Relaxed surfaces of Ni5O8 (R-3m)

Miller indices refer to the conventional cell with roughly a = 5.7 Å, c = 14.6 Å. A slab's termination, or an adsorbate's site, needn't be the most stable one. Unless it was free, the lattice is the bulk crystal's, which may come from another functional.

A (02-21) slab (25 Ni and 40 O atoms, net moment 6 μB), relaxed in r2SCAN+U with the first 26 atoms held:
65
Lattice="5.6495 0 0 -2.8248 9.7777 0 0 0 25.5333" pbc="T T F"
Ni 0 1.832 10.608
Ni 2.825 1.832 10.608
Ni -1.412 6.721 10.608
Ni 1.412 6.721 10.608
O 2.825 5.617 11.12
O 1.522 0.696 11.307
O 4.127 0.696 11.307
O 0 5.651 11.254
Ni 0 8.962 11.814
O -1.303 7.449 12.321
O 1.303 7.449 12.321
O 2.825 2.495 12.374
O 0 2.529 12.508
Ni 1.412 1.424 13.02
Ni 4.237 1.424 13.02
Ni 0 6.313 13.02
Ni 2.825 6.313 13.02
O 2.825 0.32 13.532
O 0 0.354 13.666
O -1.303 5.177 13.719
O 1.303 5.177 13.719
Ni 0 3.665 14.226
O 1.303 2.153 14.733
O 4.347 2.153 14.733
O 0 6.975 14.786
O 2.825 7.01 14.921
O 0 3.316 7.491
O -1.502 7.968 7.522
O 1.502 7.968 7.522
O 2.825 3.447 7.689
Ni 2.825 6.822 8.102
Ni 1.417 2.359 8.179
Ni 4.233 2.359 8.179
Ni 0 7.045 8.218
Ni 2.825 9.139 8.507
O 0 1.209 8.644
O 2.825 1.245 8.799
O -1.402 5.907 8.912
O 1.402 5.907 8.912
Ni 2.825 4.413 9.48
O 1.523 2.998 10.026
O 4.126 2.998 10.026
O 2.825 7.8 10.003
O 0 7.825 10.086
Ni 0 1 15.4
Ni 2.825 0.954 15.385
Ni -1.412 5.9 15.429
Ni 1.412 5.9 15.429
O 0 4.802 15.967
O 2.825 4.828 15.999
O -1.519 9.611 15.964
O 1.519 9.611 15.964
Ni 2.825 8.173 16.617
O 2.825 1.641 17.095
O 0 1.657 17.14
O -1.453 6.625 17.139
O 1.453 6.625 17.139
Ni 1.417 0.596 17.78
Ni 4.233 0.596 17.78
Ni 2.825 5.524 17.863
Ni 0 5.575 17.879
O 2.825 9.313 18.325
O 0 9.461 18.533
O -1.365 4.741 18.681
O 1.365 4.741 18.681

A (10-10) slab (35 Ni and 56 O atoms, net moment 2 μB), relaxed in r2SCAN+U with the first 39 atoms held:
91
Lattice="5.6495 0 0 0 14.461 0 0 0 26.2749" pbc="T T F"
O 1.303 8.234 11.004
O 4.347 8.234 11.004
O 1.522 1.406 11.131
O 4.127 1.406 11.131
Ni 1.412 12.051 11.067
Ni 4.237 12.051 11.067
O 0 11.047 11.756
Ni 2.825 0 11.883
O 2.825 3.358 11.883
Ni 0 7.231 11.883
Ni 2.825 7.231 11.883
O 2.825 11.103 11.883
O 0 3.414 12.009
O 1.522 13.055 12.635
O 4.127 13.055 12.635
Ni 1.412 2.41 12.698
Ni 4.237 2.41 12.698
O 1.303 6.227 12.761
O 4.347 6.227 12.761
O 2.825 1.406 13.387
O 0 1.463 13.514
Ni 0 4.82 13.514
O 0 8.178 13.514
Ni 0 12.051 13.514
Ni 2.825 12.051 13.514
O 2.825 8.234 13.64
O 1.303 3.414 14.266
O 4.347 3.414 14.266
Ni 1.412 7.231 14.329
Ni 4.237 7.231 14.329
O 1.522 11.047 14.392
O 4.127 11.047 14.392
O 0 6.227 15.018
Ni 0 2.41 15.144
Ni 2.825 2.41 15.144
O 2.825 6.283 15.144
Ni 2.825 9.641 15.144
O 2.825 12.999 15.144
O 0 13.055 15.271
O 0 3.447 7.001
O 2.825 3.666 7.2
Ni 0 14.237 7.611
O 1.289 12.862 7.703
O 4.36 12.862 7.703
Ni 1.414 2.593 7.787
Ni 4.236 2.593 7.787
O 0 1.463 8.382
O 2.825 1.587 8.533
O 2.825 8.043 8.472
Ni 0 11.94 8.635
Ni 2.825 12.09 8.605
O 0 8.29 8.685
Ni 2.825 4.78 8.814
Ni 1.409 7.301 9.365
Ni 4.24 7.301 9.365
O 1.505 3.487 9.507
O 4.144 3.487 9.507
O 1.374 11.033 9.504
O 4.276 11.033 9.504
O 2.825 6.231 10.019
O 0 6.323 10.179
Ni 0 2.408 10.256
Ni 2.825 2.426 10.264
Ni 0 9.605 10.251
O 0 13.02 10.344
O 2.825 13.064 10.365
O 1.299 1.369 15.905
O 4.35 1.369 15.905
O 1.451 8.236 15.895
O 4.198 8.236 15.895
Ni 1.414 12.049 15.956
Ni 4.236 12.049 15.956
Ni 0 0.044 16.733
O 0 3.376 16.718
O 2.825 3.373 16.731
O 0 11.092 16.713
O 2.825 11.057 16.678
Ni 0 7.328 16.801
Ni 2.825 7.286 16.816
O 1.367 13.076 17.506
O 4.282 13.076 17.506
Ni 1.427 2.448 17.568
Ni 4.222 2.448 17.568
O 1.361 6.653 17.745
O 4.288 6.653 17.745
O 0 1.455 18.226
Ni 0 12.124 18.417
Ni 2.825 12.189 18.422
O 2.825 1.774 18.473
O 1.462 11.503 19.357
O 4.187 11.503 19.357

A (10-10) slab (35 Ni and 56 O atoms, net moment 3.9 μB), relaxed in r2SCAN+U with the first 39 atoms held:
91
Lattice="5.6495 0 0 0 14.461 0 0 0 26.2749" pbc="T T F"
O 1.303 8.234 11.004
O 4.347 8.234 11.004
O 1.522 1.406 11.131
O 4.127 1.406 11.131
Ni 1.412 12.051 11.067
Ni 4.237 12.051 11.067
O 0 11.047 11.756
Ni 2.825 0 11.883
O 2.825 3.358 11.883
Ni 0 7.231 11.883
Ni 2.825 7.231 11.883
O 2.825 11.103 11.883
O 0 3.414 12.009
O 1.522 13.055 12.635
O 4.127 13.055 12.635
Ni 1.412 2.41 12.698
Ni 4.237 2.41 12.698
O 1.303 6.227 12.761
O 4.347 6.227 12.761
O 2.825 1.406 13.387
O 0 1.463 13.514
Ni 0 4.82 13.514
O 0 8.178 13.514
Ni 0 12.051 13.514
Ni 2.825 12.051 13.514
O 2.825 8.234 13.64
O 1.303 3.414 14.266
O 4.347 3.414 14.266
Ni 1.412 7.231 14.329
Ni 4.237 7.231 14.329
O 1.522 11.047 14.392
O 4.127 11.047 14.392
O 0 6.227 15.018
Ni 0 2.41 15.144
Ni 2.825 2.41 15.144
O 2.825 6.283 15.144
Ni 2.825 9.641 15.144
O 2.825 12.999 15.144
O 0 13.055 15.271
O 0 3.45 6.999
O 2.825 3.67 7.197
Ni 0 14.24 7.615
O 1.288 12.861 7.699
O 4.362 12.861 7.699
Ni 1.413 2.595 7.784
Ni 4.236 2.595 7.784
O 0 1.465 8.382
O 2.825 1.589 8.535
O 2.825 8.044 8.472
Ni 0 11.941 8.634
Ni 2.825 12.091 8.602
O 0 8.29 8.685
Ni 2.825 4.778 8.809
Ni 1.409 7.301 9.365
Ni 4.241 7.301 9.365
O 1.506 3.489 9.51
O 4.143 3.489 9.51
O 1.373 11.033 9.504
O 4.277 11.033 9.504
O 2.825 6.231 10.018
O 0 6.324 10.181
Ni 0 2.409 10.253
Ni 2.825 2.428 10.262
Ni 0 9.61 10.253
O 0 13.02 10.345
O 2.825 13.064 10.365
O 1.313 1.372 15.895
O 4.336 1.372 15.895
O 1.451 8.235 15.898
O 4.198 8.235 15.898
Ni 1.414 12.05 15.955
Ni 4.236 12.05 15.955
Ni 0 0.055 16.742
O 0 3.371 16.735
O 2.825 3.375 16.72
O 0 11.092 16.712
O 2.825 11.053 16.675
Ni 0 7.326 16.8
Ni 2.825 7.282 16.813
O 1.372 13.072 17.513
O 4.278 13.072 17.513
Ni 1.408 2.457 17.578
Ni 4.241 2.457 17.578
O 1.363 6.643 17.74
O 4.286 6.643 17.74
O 0 1.483 18.253
Ni 0 12.116 18.415
Ni 2.825 12.171 18.421
O 2.825 1.874 18.545
O 1.459 11.484 19.352
O 4.191 11.484 19.352

A (10-11) slab (15 Ni and 24 O atoms, net moment 2 μB), relaxed in r2SCAN+U with the first 17 atoms held:
39
Lattice="5.6495 0 0 -2.8248 5.0888 0 0 0 27.7967" pbc="T T F"
O 1.522 2.659 11.538
O 4.127 2.659 11.538
O 2.825 4.749 11.625
O 0 4.842 11.727
Ni 2.825 1.568 12.701
Ni -1.412 4.112 12.701
Ni 1.412 4.112 12.701
O 2.825 3.382 13.675
O 0 3.476 13.777
O 1.522 0.477 13.864
O 4.127 0.477 13.864
Ni 0 4.896 15.018
Ni 2.825 4.896 15.018
O -1.303 4.227 16.172
O 1.303 4.227 16.172
O 2.825 1.228 16.259
O 0 1.322 16.361
O 0 3.505 6.971
O 2.825 3.717 7.086
Ni -1.414 2.873 7.95
Ni 1.414 2.873 7.95
Ni 0 0.153 8.328
O 0 1.969 8.826
O 2.825 2.096 8.949
O -1.515 4.197 9.364
O 1.515 4.197 9.364
Ni 0 3.344 10.373
Ni 2.825 3.375 10.384
Ni 1.412 0.587 17.335
Ni 4.237 0.587 17.335
Ni 0 3.151 17.317
O 0 4.962 18.332
O 2.825 5.001 18.35
O 1.366 2.043 18.487
O 4.284 2.043 18.487
Ni 2.825 1.489 19.637
Ni 0 1.424 19.654
O 1.465 1.125 20.738
O 4.185 1.125 20.738

A (21-31) slab (30 Ni and 48 O atoms, net moment 4 μB), relaxed in r2SCAN+U with the first 30 atoms held:
78
Lattice="5.8202 0 0 -2.4056 12.4803 0 0 0 25.9398" pbc="T T F"
Ni 1.539 2.933 11.085
Ni 0.336 9.173 11.085
Ni 3.246 9.173 11.085
O 0.014 7.191 11.545
O 3.376 7.34 11.51
O 1.586 1.145 11.613
O 4.234 0.823 11.687
Ni 0.168 5.226 12.002
Ni 1.875 11.466 12.002
O 1.923 9.629 12.316
O -1.25 9.306 12.391
O 2.781 3.112 12.493
O 0.322 3.26 12.458
Ni 0 1.279 12.919
Ni 2.91 1.279 12.919
Ni -1.203 7.519 12.919
O 0.634 11.926 13.345
O 4.665 5.731 13.447
O 3.093 11.778 13.379
O 1.492 5.409 13.522
Ni 1.539 3.572 13.836
Ni 3.246 9.812 13.836
O 4.234 1.413 14.225
O 1.586 1.735 14.15
O 0.039 7.698 14.327
O 3.4 7.846 14.293
Ni 0.168 5.865 14.753
Ni 3.078 5.865 14.753
Ni 1.875 12.105 14.753
O 0.297 4.032 15.179
O 2.578 1.706 6.976
Ni 2.894 0.076 7.549
O 1.499 4.164 8.021
O 3.205 10.328 8.024
O 0.479 10.757 7.978
Ni 1.498 2.332 8.347
Ni 3.182 8.433 8.372
O 4.294 0.102 8.719
O 1.525 0.424 8.714
O -0.045 6.409 8.798
O 3.439 6.57 8.756
Ni 0.19 4.626 9.236
Ni 1.876 10.802 9.199
Ni -1.123 10.922 9.166
Ni 2.978 4.671 9.31
O 0.29 2.795 9.682
O 2.827 2.682 9.785
O -1.245 8.79 9.82
O 1.892 8.996 9.785
Ni 2.988 0.722 10.133
Ni -1.201 6.881 10.148
O 4.621 5.066 10.436
O 3.172 10.98 10.591
O 0.595 11.161 10.561
O 1.546 4.73 10.666
O 2.76 3.893 15.22
O -1.221 9.956 15.35
O 1.925 10.32 15.273
Ni 2.857 1.917 15.716
Ni -1.192 8.133 15.661
O -1.137 6.297 16.009
O 0.581 12.414 16.028
O 1.476 6.059 16.076
O 3.188 12.244 16.089
Ni 1.531 4.253 16.607
Ni 0.357 10.447 16.556
Ni 3.269 10.432 16.596
O 0.138 8.369 16.939
O 3.36 8.587 16.975
O 4.093 1.947 17.087
O 1.66 2.516 17.082
Ni 4.304 0.231 17.379
Ni 0.294 6.551 17.495
O 1.927 10.931 17.781
O -1.193 10.519 17.862
O 0.601 4.858 18.034
Ni -1.113 8.747 18.314
O -0.737 7.098 18.859

A (20-25) slab (30 Ni and 48 O atoms, net moment 2.4 μB), relaxed in r2SCAN+U with the first 31 atoms held:
78
Lattice="5.6495 0 0 -2.8248 12.6268 0 0 0 25.9572" pbc="T T F"
O 0 4.138 10.81
O 2.825 4.262 10.871
Ni 2.825 6.308 11.111
O 2.825 8.353 11.351
O 0 8.477 11.412
O 1.303 2.162 11.496
O 4.347 2.162 11.496
Ni 1.412 3.941 12.045
Ni 4.237 3.941 12.045
Ni 0 10.254 12.045
Ni 2.825 10.254 12.045
O 1.522 5.719 12.593
O 4.127 5.719 12.593
O 0 12.031 12.678
O 2.825 12.156 12.738
Ni 0 1.574 12.979
O 0 3.619 13.219
O 2.825 3.744 13.279
O -1.303 10.055 13.364
O 1.303 10.055 13.364
Ni 0 5.521 13.913
Ni 2.825 5.521 13.913
Ni -1.412 11.834 13.913
Ni 1.412 11.834 13.913
O 1.303 0.986 14.461
O 4.347 0.986 14.461
O 2.825 7.297 14.546
O 0 7.422 14.606
Ni 0 9.467 14.846
O 0 11.512 15.087
O 2.825 11.637 15.147
O 2.825 1.403 6.886
O 0 1.765 6.955
Ni 0 3.663 7.7
O 1.326 5.389 7.749
O 4.323 5.389 7.749
Ni 1.407 1.123 8.011
Ni 4.243 1.123 8.011
Ni 2.825 6.171 8.496
Ni 0 6.169 8.744
O 1.317 2.815 8.944
O 4.332 2.815 8.944
O 2.825 9.093 9.022
O 0 9.156 8.991
O 2.825 0.416 9.099
O 0 0.718 9.23
Ni 0 11.122 9.382
O -1.482 6.889 9.631
O 1.482 6.889 9.631
Ni -1.419 8.718 10.135
Ni 1.419 8.718 10.135
Ni 2.825 2.319 10.163
Ni 0 2.394 10.15
O -1.311 10.474 10.74
O 1.311 10.474 10.74
O 1.514 5.303 15.221
O 4.136 5.303 15.221
Ni 2.825 0.874 15.707
Ni 0 0.788 15.802
Ni -1.41 7.078 15.782
Ni 1.41 7.078 15.782
O -1.369 8.84 16.341
O 1.369 8.84 16.341
O 0 2.531 16.452
O 2.825 2.825 16.541
Ni 2.825 4.713 16.582
O 1.446 0.574 16.939
O 4.203 0.574 16.939
O 2.825 6.726 16.964
O 0 6.796 16.965
Ni 2.825 8.739 17.619
Ni 1.411 2.353 17.727
Ni 4.239 2.353 17.727
Ni 0 8.69 17.659
O -1.46 8.798 18.779
O 1.46 8.798 18.779
O 0 2.196 18.894
O 2.825 2.444 18.873

A (20-25) slab (30 Ni and 48 O atoms, net moment 2.4 μB), relaxed in r2SCAN+U with the first 31 atoms held:
78
Lattice="5.6495 0 0 -2.8248 12.6268 0 0 0 25.9572" pbc="T T F"
O 0 4.138 10.81
O 2.825 4.262 10.871
Ni 2.825 6.308 11.111
O 2.825 8.353 11.351
O 0 8.477 11.412
O 1.303 2.162 11.496
O 4.347 2.162 11.496
Ni 1.412 3.941 12.045
Ni 4.237 3.941 12.045
Ni 0 10.254 12.045
Ni 2.825 10.254 12.045
O 1.522 5.719 12.593
O 4.127 5.719 12.593
O 0 12.031 12.678
O 2.825 12.156 12.738
Ni 0 1.574 12.979
O 0 3.619 13.219
O 2.825 3.744 13.279
O -1.303 10.055 13.364
O 1.303 10.055 13.364
Ni 0 5.521 13.913
Ni 2.825 5.521 13.913
Ni -1.412 11.834 13.913
Ni 1.412 11.834 13.913
O 1.303 0.986 14.461
O 4.347 0.986 14.461
O 2.825 7.297 14.546
O 0 7.422 14.606
Ni 0 9.467 14.846
O 0 11.512 15.087
O 2.825 11.637 15.147
O 2.828 1.42 6.882
O -0.001 1.779 6.955
Ni 0.008 3.684 7.701
O 1.21 5.425 7.703
O 4.256 5.379 7.754
Ni 1.407 1.135 8.007
Ni 4.244 1.137 8.008
Ni 2.802 6.215 8.47
Ni -0.035 6.199 8.699
O 1.323 2.825 8.946
O 4.335 2.82 8.945
O 2.824 9.076 9.015
O 0.001 9.169 8.993
O 2.826 0.426 9.093
O 0.002 0.724 9.223
Ni 0.003 11.131 9.386
O -1.47 6.915 9.622
O 1.458 6.891 9.632
Ni 0.002 2.399 10.15
Ni -1.416 8.723 10.135
Ni 1.416 8.714 10.135
Ni 2.826 2.32 10.163
O -1.311 10.481 10.744
O 1.312 10.475 10.744
O 1.513 5.302 15.222
O 4.136 5.302 15.222
Ni 2.825 0.87 15.705
Ni 0 0.785 15.8
Ni -1.41 7.078 15.783
Ni 1.41 7.078 15.783
O -1.369 8.84 16.34
O 1.369 8.84 16.34
O 0 2.528 16.465
O 2.824 2.826 16.555
Ni 2.825 4.716 16.58
O 1.447 0.569 16.938
O 4.202 0.569 16.938
O 2.825 6.725 16.964
O 0 6.795 16.965
Ni 2.825 8.74 17.619
Ni 1.41 2.336 17.733
Ni 4.239 2.336 17.733
Ni 0 8.691 17.66
O -1.459 8.799 18.779
O 1.459 8.799 18.779
O 0 2.169 18.898
O 2.824 2.402 18.88

A (0001) slab (15 Ni and 24 O atoms, net moment 2 μB), relaxed in r2SCAN+U with the first 13 atoms held:
39
Lattice="5.6495 0 0 -2.8248 4.8926 0 0 0 27.0346" pbc="T T F"
Ni 0 3.262 11.81
O 0 1.758 13.217
O -1.303 4.014 13.217
O 1.303 4.014 13.217
O 2.825 1.631 13.273
Ni 0 0 14.221
Ni 2.825 0 14.221
Ni -1.412 2.446 14.221
Ni 1.412 2.446 14.221
O 1.522 0.879 15.224
O 4.127 0.879 15.224
O 2.825 3.135 15.224
O 0 3.262 15.168
Ni 0 0 7.227
O 1.347 0.778 8.304
O 4.302 0.778 8.304
O 2.825 3.337 8.304
O 0 3.262 8.435
Ni 0 1.644 9.385
Ni 2.825 1.631 9.421
Ni -1.401 4.071 9.385
Ni 1.401 4.071 9.385
O 0 0 10.302
O -1.319 2.5 10.417
O 1.319 2.5 10.417
O 0 4.785 10.417
Ni 2.825 1.631 16.624
O 2.825 0.108 18.044
O 1.506 2.392 18.044
O 4.143 2.392 18.044
O 0 0 18.103
Ni 0 3.262 18.987
Ni 1.407 0.812 19.051
Ni 4.242 0.812 19.051
Ni 2.825 3.268 19.051
O 0 1.584 19.97
O 2.825 1.631 19.986
O -1.453 4.101 19.97
O 1.453 4.101 19.97

A (11-23) slab (25 Ni and 40 O atoms, net moment 2 μB), relaxed in r2SCAN+U with the first 26 atoms held:
65
Lattice="5.8202 0 0 2.7419 9.3933 0 0 0 27.1806" pbc="T T F"
O 2.781 9.382 11.538
O 1.492 4.793 11.566
O 6.142 9.316 11.675
O 4.665 4.651 11.864
Ni 4.617 1.201 12.277
Ni 3.078 5.897 12.277
Ni 5.988 5.897 12.277
O 7.312 7.144 12.69
O 5.835 2.478 12.879
O 3.376 2.413 13.017
O 4.665 7.001 12.988
Ni 4.617 3.749 13.496
Ni 5.988 8.446 13.496
O 4.57 0.497 14.003
O 5.859 5.085 13.975
O 3.4 5.02 14.112
O 1.923 0.354 14.301
Ni 3.246 1.601 14.714
Ni 6.157 1.601 14.714
Ni 4.617 6.297 14.714
O 4.57 2.847 15.127
O 5.835 7.575 15.316
O 1.923 2.705 15.425
O 3.376 7.509 15.454
Ni 3.246 4.149 15.933
Ni 4.617 8.846 15.933
O 1.239 4.004 7.008
Ni 2.638 5.102 7.402
O 4.024 6.244 7.524
Ni 5.639 5.298 7.648
O 6.102 1.553 8.15
O 7.264 6.374 8.174
Ni 1.344 2.982 8.581
Ni 3.048 7.633 8.601
O 2.645 4.258 9.083
O 4.215 9.147 9.079
O 5.974 4.374 9.349
O 7.41 8.931 9.404
Ni 5.969 0.793 9.829
Ni 7.314 5.537 9.849
Ni 3.009 0.716 9.898
O 1.491 2.033 10.192
O 2.776 6.786 10.423
O 4.624 1.891 10.534
O 6.107 6.745 10.605
Ni 5.982 3.342 11.055
Ni 7.371 8.049 11.053
O 3.136 0.763 16.389
O 4.602 5.576 16.427
O 0.652 0.706 16.58
O 2.011 5.49 16.598
Ni 3.288 6.701 17.125
Ni 6.19 6.675 17.15
Ni 1.894 1.987 17.161
O 3.135 3.3 17.59
O 4.595 7.973 17.571
O 7.813 7.892 17.707
O 6.561 3.145 17.984
Ni 3.169 9.302 18.316
Ni 1.938 4.514 18.361
O 1.592 1.264 18.821
O 3.221 5.856 18.778
O 6.604 5.822 18.969
Ni 7.806 7.114 19.472
O 2.9 8.559 19.931

A (21-34) slab (35 Ni and 56 O atoms, net moment 5.9 μB), relaxed in r2SCAN+U with the first 40 atoms held:
91
Lattice="5.8202 0 0 -0.3363 13.905 0 0 0 27.7694" pbc="T T F"
O 1.492 1.089 11.298
O 3.039 10.278 11.805
O 0.322 3.405 11.916
Ni 2.91 6.886 11.923
O 5.498 10.367 11.929
Ni -0.168 13.839 11.923
Ni 2.742 13.839 11.923
O 2.781 3.494 12.04
O 4.328 12.684 12.548
Ni 1.539 2.262 12.746
O 1.586 5.553 12.675
Ni 4.281 9.215 12.746
O 1.156 12.876 12.816
O 4.234 5.746 12.944
O 0.297 1.03 13.452
O 2.756 1.119 13.575
Ni 0 4.591 13.569
Ni 2.91 4.591 13.569
O 3.064 8.062 13.563
Ni -0.168 11.543 13.569
O 5.523 8.151 13.686
O 1.586 3.436 14.194
O 4.328 10.21 14.322
Ni 4.281 6.919 14.392
Ni 1.203 13.872 14.392
O 4.234 3.629 14.463
O 1.156 10.403 14.59
O 3.039 5.688 15.098
Ni 2.91 2.295 15.215
O 5.498 5.776 15.222
Ni -0.168 9.248 15.215
Ni 2.742 9.248 15.215
O -0.014 12.719 15.209
O 2.445 12.808 15.333
O 4.328 8.093 15.84
O 1.586 0.962 15.968
Ni 4.281 4.624 16.039
Ni 1.203 11.576 16.039
O 1.156 8.286 16.109
O 4.234 1.155 16.237
O 2.56 10.578 7.236
Ni 1.637 9.214 7.927
O 3.906 12.858 7.96
O 0.446 8.025 8.638
Ni 2.851 11.551 8.699
O 5.565 1.333 8.806
O 2.879 8.082 8.813
Ni 1.596 6.833 9.466
O 1.666 10.273 9.524
Ni 4.291 13.852 9.46
O 1.238 3.542 9.591
O 4.27 10.37 9.637
O 0.394 5.56 10.081
Ni 0.07 2.29 10.304
Ni 0.039 9.166 10.297
Ni 2.957 9.196 10.303
O 3.066 12.625 10.273
O 2.791 5.77 10.437
O -0.238 12.7 10.458
O 1.677 8.097 11.031
O 4.706 0.961 11.053
Ni 1.545 4.554 11.092
Ni 4.299 11.514 11.103
O 4.265 8.205 11.184
O 2.947 3.563 16.744
O -0.059 10.373 16.712
Ni 5.421 13.83 16.799
Ni 5.641 6.94 16.874
O 2.424 10.441 16.892
Ni 2.571 13.903 16.853
O 5.446 3.575 17.106
O 4.198 5.725 17.522
O 1.257 12.75 17.501
Ni 4.155 2.348 17.731
Ni 1.133 9.316 17.674
O 3.891 13.009 17.776
O 1.085 5.766 18.082
Ni 2.681 4.733 18.278
O 3.067 1.024 18.375
O 5.594 8.273 18.361
Ni 2.686 11.624 18.518
Ni 5.445 4.668 18.638
O 2.247 8.177 18.711
O 4.045 3.577 19.146
O 1.063 10.451 19.16
Ni 0.923 7.057 19.449
O 3.627 10.45 19.836
Ni 5.243 9.508 19.858
O -0.067 5.692 20.118
Ni 2.237 9.364 20.18
O 0.822 8.373 20.765

A (12-32) slab (30 Ni and 48 O atoms, net moment 0.2 μB), relaxed in r2SCAN+U with the first 29 atoms held:
78
Lattice="8.1112 0 0 3.6936 9.1688 0 0 0 24.0495" pbc="T T F"
O 4.166 0.796 9.886
O 5.824 5.758 9.893
O 8.101 3.63 10.573
Ni 1.847 3.714 10.716
O 5.874 8.102 10.652
Ni 7.749 8.299 10.716
O 9.624 8.495 10.78
O 3.704 3.799 10.859
O 5.981 1.67 11.539
O 7.639 6.632 11.546
Ni 3.935 1.896 11.612
Ni 7.991 1.896 11.612
Ni 5.782 6.48 11.612
O 1.889 2.122 11.685
O 3.925 6.328 11.678
O 1.939 4.465 12.444
O 7.86 9.162 12.365
Ni 6.023 0.078 12.507
Ni 3.814 4.662 12.507
O 5.689 4.859 12.571
O 7.88 0.162 12.65
O 3.704 2.996 13.337
O 5.739 7.203 13.33
Ni 1.847 2.844 13.403
Ni 3.694 7.428 13.403
Ni 7.749 7.428 13.403
O 8.101 2.692 13.469
O 9.759 7.654 13.476
O 3.925 5.526 14.156
O 4.415 1.408 6.836
O 10.244 5.939 6.932
Ni 6.089 1.758 7.236
Ni 3.869 6.247 7.218
O 5.663 6.619 7.242
O 7.896 1.841 7.318
Ni 3.909 0.079 8.018
Ni 1.853 4.535 8.049
O 3.716 4.596 7.999
O 5.705 8.904 7.954
O 8.11 4.432 8.107
Ni 0.084 0.041 8.167
O 6.114 0.11 8.151
O 3.916 7.326 8.796
O 6.133 2.59 8.929
Ni 8.004 2.781 8.925
Ni 5.775 7.354 8.938
O 1.75 2.929 9.004
O 7.631 7.474 9.032
Ni 6.03 0.938 9.831
O 7.878 1.098 9.796
O 9.916 5.32 9.792
Ni 3.806 5.522 9.796
Ni 7.877 5.525 9.798
O 6.11 0.846 14.221
O 1.729 1.196 14.245
Ni 7.995 1.037 14.287
Ni 5.801 5.617 14.28
O 7.636 5.663 14.326
O 1.816 3.604 15.101
O 3.478 8.528 15.137
Ni 7.894 3.832 15.167
O 5.841 3.994 15.204
Ni 9.732 8.412 15.191
Ni 3.813 3.832 15.265
O 7.879 8.281 15.266
O 8.077 1.893 15.953
O 5.922 6.473 15.96
Ni 1.835 2.005 16.074
Ni 7.806 6.588 16.072
O 3.625 2.201 16.336
O 9.606 6.903 16.259
Ni 3.933 0.396 16.691
Ni 8.047 0.162 16.916
Ni 5.859 4.827 16.878
O 7.653 4.939 16.908
O 9.703 9.133 16.89
O 4.104 4.65 17.035
O 1.901 0.493 17.093

A (10-14) slab (20 Ni and 32 O atoms), relaxed in r2SCAN+U with the first 26 atoms held:
52
Lattice="5.6495 0 0 0 8.1112 0 0 0 26.7328" pbc="T T F"
O 2.825 6.463 10.99
O 0 6.598 11.02
Ni 0 0.362 11.227
Ni 2.825 0.362 11.227
Ni 2.825 4.418 11.227
O 0 2.237 11.434
O 2.825 2.372 11.464
O 1.303 0.472 12.557
O 4.347 0.472 12.557
Ni 1.412 2.329 12.681
Ni 4.237 2.329 12.681
O 1.522 4.187 12.805
O 4.127 4.187 12.805
O 0 2.287 13.897
O 2.825 2.422 13.928
Ni 0 0.241 14.135
Ni 0 4.297 14.135
Ni 2.825 4.297 14.135
O 2.825 6.172 14.342
O 0 6.307 14.372
O 1.522 4.407 15.464
O 4.127 4.407 15.464
Ni 1.412 6.264 15.588
Ni 4.237 6.264 15.588
O 1.303 0.01 15.713
O 4.347 0.01 15.713
O 1.326 2.588 8.325
O 4.324 2.588 8.325
Ni 0 0.783 8.535
O 0 6.776 8.494
O 2.825 6.655 8.554
Ni 2.825 3.582 8.772
Ni 0 3.628 9.049
O 1.482 4.619 9.641
O 4.167 4.619 9.641
Ni 1.414 6.54 9.709
Ni 4.235 6.54 9.709
O 1.316 0.267 9.925
O 4.334 0.267 9.925
O 2.825 6.227 16.811
O 0 6.333 16.83
Ni 2.825 0.206 16.943
Ni 0 0.156 17.038
O 0 1.969 16.988
O 2.825 2.204 16.983
Ni 2.825 4.191 17.003
O 1.432 0.346 18.198
O 4.218 0.346 18.198
Ni 1.416 2.335 18.21
Ni 4.234 2.335 18.21
O 2.825 3.409 18.924
O 0 2.639 19.342

A (01-15) slab with CO added as an adsorbate (1 C, 30 Ni and 49 O atoms, net moment 4 μB), relaxed in r2SCAN with the first 42 atoms held:
80
Lattice="5.6401 0 0 0 18.8692 0 0 0 21.3864" pbc="T T F"
O 0.649 15.039 5.528
O 4.991 15.039 5.528
Ni 2.82 3.934 5.935
O 1.494 5.139 6.265
O 4.146 5.139 6.265
O 2.82 0.315 6.547
O 0 9.883 6.639
O 0 0.248 6.682
O 2.82 9.871 6.66
Ni 0 16.078 6.849
Ni 1.413 1.447 6.966
Ni 4.227 1.447 6.966
Ni 2.82 6.353 6.966
O 2.82 2.602 7.138
Ni 0 4.6 7.131
Ni 1.388 11.043 7.076
Ni 4.252 11.043 7.076
O 0 12.172 7.252
O 0 2.684 7.419
O 1.517 7.676 7.73
O 4.124 7.676 7.73
O 2.82 12.096 7.68
O 1.272 16.992 7.877
O 4.368 16.992 7.877
Ni 0 8.93 8.225
Ni 2.82 8.91 8.247
Ni 0 18.295 8.349
Ni 2.82 18.318 8.278
O 1.291 0.63 8.807
O 4.349 0.63 8.807
O 0 5.557 8.847
O 1.526 10.07 8.798
O 4.114 10.07 8.798
O 2.82 5.671 8.881
O 2.82 14.993 9.028
O 0 14.983 9.096
Ni 0 2.011 9.443
Ni 1.409 6.778 9.367
Ni 4.231 6.778 9.367
Ni 2.82 11.445 9.443
Ni 1.409 16.113 9.52
Ni 4.231 16.113 9.52
O 0 7.909 9.788
O 2.82 7.898 9.857
O 2.809 17.215 10.005
O 5.624 17.328 10.029
O 1.308 3.409 10.075
O 4.375 3.406 10.09
O 1.551 12.792 10.072
O 4.146 12.824 10.088
Ni 0.021 4.61 10.544
Ni 2.843 4.591 10.607
Ni 2.831 13.968 10.623
Ni 0.003 13.949 10.653
O 1.286 5.914 11.013
O 4.383 5.91 11.015
O 1.496 15.156 11.132
O 2.833 10.787 11.202
O 4.121 15.218 11.156
O 0.051 1.336 11.485
O 0.012 10.707 11.631
O 2.89 1.513 11.666
Ni 5.399 18.253 11.744
Ni 1.399 11.837 11.808
Ni 4.266 11.836 11.807
Ni 1.471 2.627 11.913
Ni 4.295 2.606 11.926
Ni 0.015 6.829 12.041
O 0.053 3.801 12.226
O 0.015 12.996 12.249
O 2.833 13.014 12.221
Ni 2.751 16.32 12.166
Ni 2.272 18.86 12.198
O 2.874 3.753 12.342
O 3.833 17.908 12.532
O 1.229 17.524 12.614
O 0.667 7.865 13.363
O 5.009 7.871 13.364
C 2.827 15.408 13.826
O 2.842 14.94 14.85
